Relaxed surfaces of KAsO2 (Pbcm)

Miller indices refer to the conventional cell with roughly a = 7.1 Å, b = 7.4 Å, c = 5.4 Å. A slab's termination, or an adsorbate's site, needn't be the most stable one. Unless it was free, the lattice is the bulk crystal's, which may come from another functional.

A (100) slab (8 As, 8 K and 16 O atoms), relaxed in r2SCAN+rVV10:
32
Lattice="5.362 0 0 0 7.3678 0 0 0 27.652" pbc="T T F"
As 1.341 0.938 7.802
As 4.022 2.745 7.802
O 0 1.842 8.703
O 2.681 1.842 8.703
O 4.022 4.141 8.755
O 1.341 6.911 8.755
K 1.341 4.372 9.368
K 4.022 6.68 9.368
K 1.341 0.694 11.246
K 4.022 2.99 11.246
O 4.022 0.446 11.842
O 1.341 3.238 11.842
O 0 5.526 11.983
O 2.681 5.526 11.983
As 1.341 4.595 12.845
As 4.022 6.457 12.845
As 1.341 0.911 14.807
As 4.022 2.773 14.807
O 0 1.842 15.669
O 2.681 1.842 15.669
O 4.022 4.13 15.81
O 1.341 6.922 15.81
K 1.341 4.378 16.406
K 4.022 6.674 16.406
K 1.341 0.688 18.284
K 4.022 2.996 18.284
O 4.022 0.457 18.897
O 1.341 3.227 18.897
O 0 5.526 18.949
O 2.681 5.526 18.949
As 1.341 4.622 19.85
As 4.022 6.429 19.85

A (100) slab (12 As, 12 K and 24 O atoms), relaxed in r2SCAN+rVV10 with the first 20 atoms held:
48
Lattice="5.362 0 0 0 7.3678 0 0 0 34.6738" pbc="T T F"
As 1.341 4.594 12.85
As 4.022 6.458 12.85
As 1.341 0.91 14.802
As 4.022 2.774 14.802
O 0 1.842 15.663
O 2.681 1.842 15.663
O 4.022 4.132 15.805
O 1.341 6.92 15.805
K 1.341 4.376 16.397
K 4.022 6.676 16.397
K 1.341 0.692 18.276
K 4.022 2.992 18.276
O 4.022 0.448 18.869
O 1.341 3.236 18.869
O 0 5.526 19.011
O 2.681 5.526 19.011
As 1.341 4.594 19.872
As 4.022 6.458 19.872
As 1.341 0.91 21.823
As 4.022 2.774 21.823
As 1.341 0.94 7.806
As 4.022 2.744 7.806
O 0 1.842 8.709
O 2.681 1.842 8.709
O 4.022 4.142 8.756
O 1.341 6.91 8.756
K 1.341 4.373 9.375
K 4.022 6.679 9.375
K 1.341 0.693 11.249
K 4.022 2.991 11.249
O 4.022 0.448 11.847
O 1.341 3.236 11.847
O 0 5.526 11.987
O 2.681 5.526 11.987
O 0 1.842 22.687
O 2.681 1.842 22.687
O 4.022 4.132 22.827
O 1.341 6.92 22.827
K 1.341 4.377 23.424
K 4.022 6.675 23.424
K 1.341 0.689 25.299
K 4.022 2.995 25.299
O 4.022 0.458 25.918
O 1.341 3.226 25.918
O 0 5.526 25.965
O 2.681 5.526 25.965
As 1.341 4.624 26.868
As 4.022 6.428 26.868
